Relaxed structures: I41/amd BaCu2O2(001) on P-4m2 InGaAs2(100) [zincblende (110)]

3 cells of BaCu2O2(001) on 4 of InGaAs2(100), with [110] along [010]; the film is strained by +2.6% and −1.8% in the plane and −0.1% along its normal. The learned potential PET-MAD placed the film on the substrate, for up to three pairs of terminations. DFT then relaxed up to 6 Å on each side of the interface, with the rest of the substrate held and the rest of the film rigid, and the same atoms of each slab alone.

The interface (48 As, 24 Ba, 48 Cu, 24 Ga, 24 In and 48 O atoms), relaxed in r2SCAN+rVV10:
216
Lattice="-8.2574 0 0 -4.1287 -11.8581 0 0 0 57.6" pbc="T T F"
As -10.328 -7.756 6.956
As -6.199 -7.756 6.956
As -6.199 -1.827 6.956
As -2.07 -1.827 6.956
In -8.263 -6.349 7.595
In -4.135 -6.349 7.595
In -8.263 -0.42 7.595
In -4.135 -0.42 7.595
As -8.257 -10.253 9.203
As -4.128 -10.253 9.203
Ga -10.32 -8.88 9.156
Ga -6.192 -8.88 9.156
As -8.257 -4.324 9.203
As -4.128 -4.324 9.203
Ga -6.192 -2.951 9.156
Ga -2.063 -2.951 9.156
As -10.321 -7.551 11.272
As -6.192 -7.551 11.272
In -8.256 -5.935 11.295
In -4.128 -5.935 11.295
As -6.192 -1.622 11.272
As -2.064 -1.622 11.272
In -8.256 -0.006 11.295
In -4.128 -0.006 11.295
As -8.257 -10.256 13.344
As -4.129 -10.256 13.344
Ga -10.322 -8.893 13.344
Ga -6.193 -8.893 13.344
As -8.257 -4.327 13.344
As -4.129 -4.327 13.344
Ga -6.193 -2.965 13.344
Ga -2.064 -2.965 13.344
As -10.322 -7.531 15.409
As -6.193 -7.531 15.409
In -8.257 -5.929 15.409
In -4.129 -5.929 15.409
As -6.193 -1.602 15.409
As -2.064 -1.602 15.409
In -4.129 0 15.409
In 0 0 15.409
As -8.257 -10.256 17.473
As -4.129 -10.256 17.473
Ga -10.322 -8.893 17.473
Ga -6.193 -8.893 17.473
As -8.257 -4.327 17.473
As -4.129 -4.327 17.473
Ga -6.193 -2.965 17.473
Ga -2.064 -2.965 17.473
As -10.322 -7.531 19.537
As -6.193 -7.531 19.537
In -8.257 -5.929 19.537
In -4.129 -5.929 19.537
As -6.193 -1.602 19.537
As -2.064 -1.602 19.537
In -4.129 0 19.537
In 0 0 19.537
As -8.257 -10.256 21.602
As -4.129 -10.256 21.602
Ga -10.322 -8.893 21.602
Ga -6.193 -8.893 21.602
As -8.257 -4.327 21.602
As -4.129 -4.327 21.602
Ga -6.193 -2.965 21.602
Ga -2.064 -2.965 21.602
As -10.322 -7.531 23.666
As -6.193 -7.531 23.666
In -8.257 -5.929 23.666
In -4.129 -5.929 23.666
As -6.193 -1.602 23.666
As -2.064 -1.602 23.666
In -4.129 0 23.666
In 0 0 23.666
Ga -10.346 -8.914 25.72
Ga -6.181 -8.907 25.707
As -8.261 -4.338 25.742
Ga -6.195 -2.963 25.704
Ga -2.055 -2.951 25.72
As -8.255 -10.269 25.756
As -4.143 -10.3 25.786
As -4.119 -4.327 25.782
As -6.206 -1.474 27.693
As -6.16 -7.554 27.754
As -10.366 -7.54 27.804
In -8.243 -6.012 27.768
As -2.03 -1.599 27.805
In -8.198 -11.803 27.905
In -4.164 -5.902 27.906
In -4.158 -11.754 28.01
Ga -6.265 -3.257 29.291
Ga -10.293 -9.3 29.525
Ga -2.13 -3.398 29.469
Ga -6.194 -8.769 29.91
As -8.156 -10.273 30.016
As -8.218 -4.566 29.974
As -4.158 -10.301 30.226
As -4.281 -4.371 30.168
O -6.059 -7.608 31.276
Cu -7.013 -5.972 31.417
Cu -11.905 -11.672 31.984
Cu -3.588 -3.954 32.376
Ba -3.919 -7.162 32.688
Ba -8.782 -11.503 32.895
Ba -8.546 -3.133 32.9
O -6.819 -1.057 32.921
O -2.243 -5.077 32.953
O -6.568 -5.062 33.118
O -2.403 -1.242 33.085
O -10.491 -9.208 33.156
Cu -11.616 -10.131 34.243
Cu -5.384 -4.198 34.171
Cu -3.354 -2.264 34.234
Cu -1.374 -0.234 34.185
Cu -9.467 -8.286 34.319
Cu -7.419 -6.148 34.297
O -4.486 -11.082 35.319
Ba -6.418 -9.143 35.422
O -8.394 -7.252 35.361
Ba -2.27 -5.248 35.422
O -4.392 -3.241 35.356
Ba -6.515 -1.293 35.444
O -8.506 -11.133 35.51
O -4.389 -7.197 35.46
O -8.512 -3.228 35.532
Cu -9.548 -10.143 36.643
Cu -3.343 -8.182 36.618
Cu -5.421 -6.187 36.612
Cu -7.485 -4.223 36.672
Cu -1.295 -2.245 36.664
Cu -3.35 -0.266 36.653
O -10.573 -9.158 37.801
O -6.444 -5.206 37.801
O -2.316 -1.253 37.801
Ba -4.38 -11.136 37.91
Ba -8.509 -7.183 37.91
Ba -4.38 -3.23 37.91
O -6.446 -9.16 38.018
O -2.318 -5.207 38.018
O -6.446 -1.254 38.018
Cu -7.476 -10.149 39.162
Cu -5.412 -8.173 39.161
Cu -3.348 -6.197 39.162
Cu -9.541 -4.22 39.161
Cu -7.476 -2.244 39.162
Cu -5.412 -0.267 39.161
O -8.509 -11.137 40.306
O -4.38 -7.184 40.306
O -8.509 -3.232 40.306
Ba -10.572 -9.159 40.414
Ba -6.444 -5.206 40.414
Ba -2.315 -1.254 40.414
O -4.379 -11.133 40.522
O -8.507 -7.18 40.522
O -4.379 -3.227 40.522
Cu -5.412 -10.145 41.666
Cu -7.477 -8.17 41.667
Cu -9.54 -6.192 41.666
Cu -3.349 -4.217 41.667
Cu -5.412 -2.24 41.666
Cu -7.477 -0.264 41.667
O -6.444 -9.158 42.809
O -2.316 -5.206 42.809
O -6.444 -1.253 42.809
Ba -8.509 -11.136 42.918
Ba -4.38 -7.183 42.918
Ba -8.509 -3.23 42.918
O -10.575 -9.16 43.026
O -6.446 -5.207 43.026
O -2.318 -1.254 43.026
Cu -11.605 -10.149 44.17
Cu -9.541 -8.173 44.169
Cu -7.476 -6.197 44.17
Cu -5.412 -4.22 44.169
Cu -3.348 -2.244 44.17
Cu -1.283 -0.267 44.169
O -4.38 -11.137 45.314
O -8.509 -7.184 45.314
O -4.38 -3.232 45.314
Ba -6.444 -9.159 45.422
Ba -2.315 -5.206 45.422
Ba -6.444 -1.254 45.422
O -8.507 -11.133 45.53
O -4.379 -7.18 45.53
O -8.508 -3.227 45.53
Cu -9.526 -10.158 46.73
Cu -3.366 -8.152 46.729
Cu -5.397 -6.205 46.73
Cu -7.495 -4.2 46.729
Cu -1.268 -2.253 46.73
Cu -3.366 -0.247 46.729
O -10.577 -9.153 47.874
O -6.515 -9.071 47.922
O -6.449 -5.2 47.874
O -2.386 -5.118 47.922
O -6.515 -1.166 47.922
O -2.32 -1.248 47.874
Ba -4.389 -11.133 47.953
Ba -8.518 -7.181 47.953
Ba -4.389 -3.228 47.953
Cu -7.53 -10.144 49.005
Cu -5.387 -8.063 48.957
Cu -3.401 -6.191 49.005
Cu -9.515 -4.111 48.957
Cu -7.53 -2.239 49.005
Cu -5.387 -0.158 48.957
O -8.536 -11.09 50.169
O -4.408 -7.137 50.169
O -8.536 -3.185 50.169
Cu -5.676 -9.852 50.517
Cu -9.805 -5.9 50.517
Cu -5.676 -1.947 50.517
O -4.391 -11.117 50.551
Ba -10.538 -9.21 50.581
O -8.519 -7.164 50.551
Ba -6.409 -5.257 50.581
O -4.391 -3.211 50.551
Ba -2.281 -1.304 50.581

The strained slab of I41/amd BaCu2O2(001) alone (24 Ba, 48 Cu and 48 O atoms), relaxed in r2SCAN+rVV10:
120
Lattice="-8.2574 0 0 -4.1287 -11.8581 0 0 0 32" pbc="T T F"
Ba -3.033 -7.509 6.689
O -5.266 -7.97 7.375
O -2.291 -5.127 7.393
Cu -5.905 -6.318 7.504
Cu -3.973 -4.497 7.547
Ba -8.816 -3.131 7.498
O -6.596 -1.216 7.514
Ba -8.711 -11.54 7.603
Cu -12.028 -11.856 7.655
O -6.912 -4.826 7.879
O -10.233 -9.439 7.986
O -2.449 -1.246 8.02
Cu -11.498 -10.089 9.14
Cu -7.708 -5.943 9.12
Cu -5.7 -4.168 9.07
Cu -3.446 -2.306 9.11
Cu -1.476 -0.206 9.144
Cu -9.445 -8.372 9.223
Ba -6.179 -8.791 9.747
O -4.54 -10.945 10.117
Ba -2.442 -5.308 10.149
O -8.636 -11.238 10.229
O -8.548 -7.136 10.178
O -4.548 -3.291 10.156
O -8.606 -3.246 10.245
Ba -6.571 -1.319 10.234
O -4.344 -7.107 10.382
Cu -9.582 -10.145 11.382
Cu -7.53 -4.23 11.393
Cu -1.36 -2.233 11.392
Cu -3.377 -0.254 11.383
Cu -3.354 -8.135 11.482
Cu -5.389 -6.173 11.526
O -10.587 -9.124 12.573
O -6.458 -5.172 12.573
O -2.33 -1.219 12.573
Ba -4.394 -11.101 12.682
Ba -8.523 -7.149 12.682
Ba -4.394 -3.196 12.682
O -6.46 -9.126 12.79
O -2.332 -5.173 12.79
O -6.46 -1.22 12.79
Cu -7.49 -10.115 13.935
Cu -5.426 -8.139 13.933
Cu -3.362 -6.162 13.935
Cu -9.555 -4.186 13.933
Cu -7.49 -2.21 13.935
Cu -5.426 -0.233 13.933
O -8.523 -11.103 15.078
O -4.394 -7.15 15.078
O -8.523 -3.198 15.078
Ba -10.586 -9.125 15.186
Ba -6.458 -5.172 15.186
Ba -2.329 -1.22 15.186
O -4.393 -11.099 15.295
O -8.521 -7.146 15.295
O -4.393 -3.193 15.295
Cu -5.426 -10.111 16.438
Cu -7.491 -8.136 16.439
Cu -9.554 -6.158 16.438
Cu -3.363 -4.183 16.439
Cu -5.426 -2.206 16.438
Cu -7.491 -0.23 16.439
O -6.458 -9.124 17.581
O -2.33 -5.172 17.581
O -6.458 -1.219 17.581
Ba -8.523 -11.101 17.69
Ba -4.394 -7.149 17.69
Ba -8.523 -3.196 17.69
O -10.589 -9.126 17.798
O -6.46 -5.173 17.798
O -2.332 -1.22 17.798
Cu -11.619 -10.115 18.942
Cu -9.555 -8.139 18.941
Cu -7.49 -6.162 18.942
Cu -5.426 -4.186 18.941
Cu -3.362 -2.21 18.942
Cu -1.297 -0.233 18.941
O -4.394 -11.103 20.086
O -8.523 -7.15 20.086
O -4.394 -3.198 20.086
Ba -6.458 -9.125 20.194
Ba -2.329 -5.172 20.194
Ba -6.458 -1.22 20.194
O -8.521 -11.099 20.302
O -4.393 -7.146 20.302
O -8.521 -3.193 20.302
Cu -9.54 -10.124 21.503
Cu -3.38 -8.118 21.501
Cu -5.411 -6.171 21.503
Cu -7.509 -4.166 21.501
Cu -1.282 -2.219 21.503
Cu -3.38 -0.213 21.501
O -10.591 -9.119 22.646
O -6.463 -5.167 22.646
O -2.334 -1.214 22.646
Ba -4.403 -11.099 22.725
O -6.529 -9.037 22.694
Ba -8.532 -7.147 22.725
O -2.4 -5.084 22.694
Ba -4.403 -3.194 22.725
O -6.529 -1.132 22.694
Cu -5.401 -8.03 23.73
Cu -9.53 -4.077 23.73
Cu -5.401 -0.124 23.73
Cu -7.544 -10.11 23.777
Cu -3.415 -6.157 23.777
Cu -7.544 -2.205 23.777
O -8.55 -11.056 24.941
O -4.422 -7.103 24.941
O -8.55 -3.151 24.941
O -4.404 -11.083 25.323
Cu -5.69 -9.819 25.289
O -8.533 -7.13 25.323
Cu -9.819 -5.866 25.289
O -4.404 -3.177 25.323
Cu -5.69 -1.913 25.289
Ba -10.552 -9.176 25.353
Ba -6.423 -5.223 25.353
Ba -2.295 -1.27 25.353

The interface (48 As, 24 Ba, 48 Cu, 24 Ga, 24 In and 48 O atoms), relaxed in r2SCAN+rVV10:
216
Lattice="-8.2574 0 0 -4.1287 -11.8581 0 0 0 57.6" pbc="T T F"
As -8.261 -10.386 7.077
As -4.132 -10.386 7.077
As -8.261 -4.457 7.077
As -4.132 -4.457 7.077
Ga -10.325 -9.287 7.846
Ga -6.197 -9.287 7.846
Ga -6.197 -3.358 7.846
Ga -2.068 -3.358 7.846
In -8.256 -11.829 9.312
In -4.128 -11.829 9.312
In -8.256 -5.9 9.312
In -4.128 -5.9 9.312
As -10.323 -7.513 9.507
As -6.194 -7.513 9.507
As -6.194 -1.583 9.507
As -2.065 -1.583 9.507
As -8.255 -10.293 11.483
As -4.127 -10.293 11.483
Ga -10.32 -8.914 11.548
Ga -6.191 -8.914 11.548
As -8.255 -4.364 11.483
As -4.127 -4.364 11.483
Ga -6.191 -2.985 11.548
Ga -2.063 -2.985 11.548
As -10.322 -7.531 13.584
As -6.193 -7.531 13.584
In -8.257 -5.929 13.584
In -4.129 -5.929 13.584
As -6.193 -1.602 13.584
As -2.064 -1.602 13.584
In -4.129 0 13.584
In 0 0 13.584
As -8.257 -10.256 15.648
As -4.129 -10.256 15.648
Ga -10.322 -8.893 15.648
Ga -6.193 -8.893 15.648
As -8.257 -4.327 15.648
As -4.129 -4.327 15.648
Ga -6.193 -2.965 15.648
Ga -2.064 -2.965 15.648
As -10.322 -7.531 17.712
As -6.193 -7.531 17.712
In -8.257 -5.929 17.712
In -4.129 -5.929 17.712
As -6.193 -1.602 17.712
As -2.064 -1.602 17.712
In -4.129 0 17.712
In 0 0 17.712
As -8.257 -10.256 19.777
As -4.129 -10.256 19.777
Ga -10.322 -8.893 19.777
Ga -6.193 -8.893 19.777
As -8.257 -4.327 19.777
As -4.129 -4.327 19.777
Ga -6.193 -2.965 19.777
Ga -2.064 -2.965 19.777
As -10.322 -7.531 21.841
As -6.193 -7.531 21.841
In -8.257 -5.929 21.841
In -4.129 -5.929 21.841
As -6.193 -1.602 21.841
As -2.064 -1.602 21.841
In -4.129 0 21.841
In 0 0 21.841
As -8.257 -10.256 23.905
As -4.129 -10.256 23.905
Ga -10.322 -8.893 23.905
Ga -6.193 -8.893 23.905
As -8.257 -4.327 23.905
As -4.129 -4.327 23.905
Ga -6.193 -2.965 23.905
Ga -2.064 -2.965 23.905
As -10.334 -7.458 25.894
As -6.183 -7.474 25.944
In -8.244 -11.835 25.981
In -4.144 -11.842 26.011
In -8.246 -5.896 25.997
As -6.186 -1.578 25.952
As -2.068 -1.605 25.953
In -4.138 -5.831 26.089
Ga -10.344 -8.815 27.914
As -8.247 -10.182 28.041
As -4.175 -10.124 28.003
Ga -6.148 -2.957 27.993
Ga -1.991 -2.959 28.008
Ga -6.208 -8.734 28.054
As -8.199 -4.334 28.101
As -4.09 -4.315 28.295
In -4.142 -0.343 29.664
As -10.297 -7.614 29.981
As -6.499 -1.53 30.019
As -1.898 -1.667 30.082
In -4.189 -11.519 30.181
As -6.327 -7.564 30.216
In -8.398 -5.923 30.204
In -4.132 -6.18 30.312
Cu -1.159 -3.305 31.582
Cu -5.42 -9.032 31.72
Cu -5.313 -1.1 31.864
O -4.243 -10.458 32.049
O -8.504 -4.949 32.026
O -4.294 -5.846 32.496
Ba -6.311 -3.938 32.686
Ba -10.336 -9.01 32.755
Ba -2.128 -0.284 32.965
O -8.133 -10.178 33.14
O -8.381 -2.211 33.209
O -4.371 -1.43 33.322
Cu -5.116 -7.038 33.671
Cu -3.137 -5.187 33.751
Cu -7.044 -9.044 34.004
Cu -9.374 -3.266 34.299
Cu -7.348 -1.197 34.293
Cu -9.114 -11.218 34.353
O -5.994 -7.947 35.004
O -2.177 -4.487 35.147
Ba -8.341 -6.234 35.163
Ba -4.189 -10.1 35.349
O -6.377 -0.072 35.32
O -10.348 -8.163 35.351
O -6.321 -4.332 35.366
Ba -4.161 -2.5 35.404
O -2.028 -0.197 35.48
Cu -7.275 -11.136 36.547
Cu -9.308 -9.181 36.488
Cu -3.109 -7.194 36.539
Cu -7.325 -3.267 36.482
Cu -5.273 -5.268 36.557
Cu -1.055 -1.256 36.567
O -8.294 -10.162 37.674
O -4.165 -6.209 37.674
O -8.294 -2.256 37.674
Ba -6.229 -8.186 37.783
Ba -2.101 -4.234 37.783
Ba -6.229 -0.281 37.783
O -4.167 -10.163 37.891
O -8.296 -6.211 37.891
O -4.167 -2.258 37.891
Cu -5.197 -11.153 39.036
Cu -11.39 -9.176 39.034
Cu -9.326 -7.2 39.036
Cu -7.261 -5.224 39.034
Cu -5.197 -3.247 39.036
Cu -3.133 -1.271 39.034
O -10.358 -8.188 40.179
O -6.23 -4.235 40.179
O -2.101 -0.283 40.179
Ba -8.293 -10.163 40.287
Ba -4.165 -6.21 40.287
Ba -8.293 -2.257 40.287
O -6.228 -8.184 40.396
O -2.099 -4.231 40.396
O -6.228 -0.278 40.396
Cu -11.39 -11.149 41.539
Cu -5.198 -9.173 41.54
Cu -7.261 -7.196 41.539
Cu -9.327 -5.221 41.54
Cu -3.132 -3.243 41.539
Cu -5.198 -1.268 41.54
O -4.165 -10.162 42.682
O -8.294 -6.209 42.682
O -4.165 -2.256 42.682
Ba -10.358 -8.186 42.791
Ba -6.229 -4.234 42.791
Ba -2.101 -0.281 42.791
O -8.296 -10.163 42.899
O -4.167 -6.211 42.899
O -8.296 -2.258 42.899
Cu -9.326 -11.153 44.043
Cu -7.261 -9.176 44.042
Cu -5.197 -7.2 44.043
Cu -3.133 -5.224 44.042
Cu -9.326 -3.247 44.043
Cu -7.261 -1.271 44.042
O -6.23 -8.188 45.187
O -2.101 -4.235 45.187
O -6.23 -0.283 45.187
Ba -4.165 -10.163 45.295
Ba -8.293 -6.21 45.295
Ba -4.165 -2.257 45.295
O -10.357 -8.184 45.403
O -6.228 -4.231 45.403
O -2.099 -0.278 45.403
Cu -7.246 -11.162 46.604
Cu -9.344 -9.156 46.602
Cu -3.118 -7.209 46.604
Cu -5.215 -5.204 46.602
Cu -7.246 -3.256 46.604
Cu -1.087 -1.251 46.602
O -8.298 -10.157 47.747
O -4.169 -6.204 47.747
O -8.298 -2.251 47.747
O -4.235 -10.075 47.795
Ba -6.239 -8.184 47.826
O -8.364 -6.122 47.795
Ba -2.11 -4.232 47.826
O -4.236 -2.169 47.795
Ba -6.239 -0.279 47.826
Cu -11.365 -9.067 48.831
Cu -7.236 -5.114 48.831
Cu -3.107 -1.162 48.831
Cu -5.251 -11.148 48.878
Cu -9.379 -7.195 48.878
Cu -5.251 -3.242 48.878
O -10.386 -8.141 50.042
O -6.257 -4.188 50.042
O -2.128 -0.236 50.042
Cu -11.654 -10.856 50.39
O -6.24 -8.168 50.424
Cu -7.526 -6.904 50.39
O -2.111 -4.215 50.424
Cu -3.397 -2.951 50.39
O -6.24 -0.263 50.424
Ba -8.259 -10.213 50.454
Ba -4.13 -6.261 50.454
Ba -8.259 -2.308 50.454
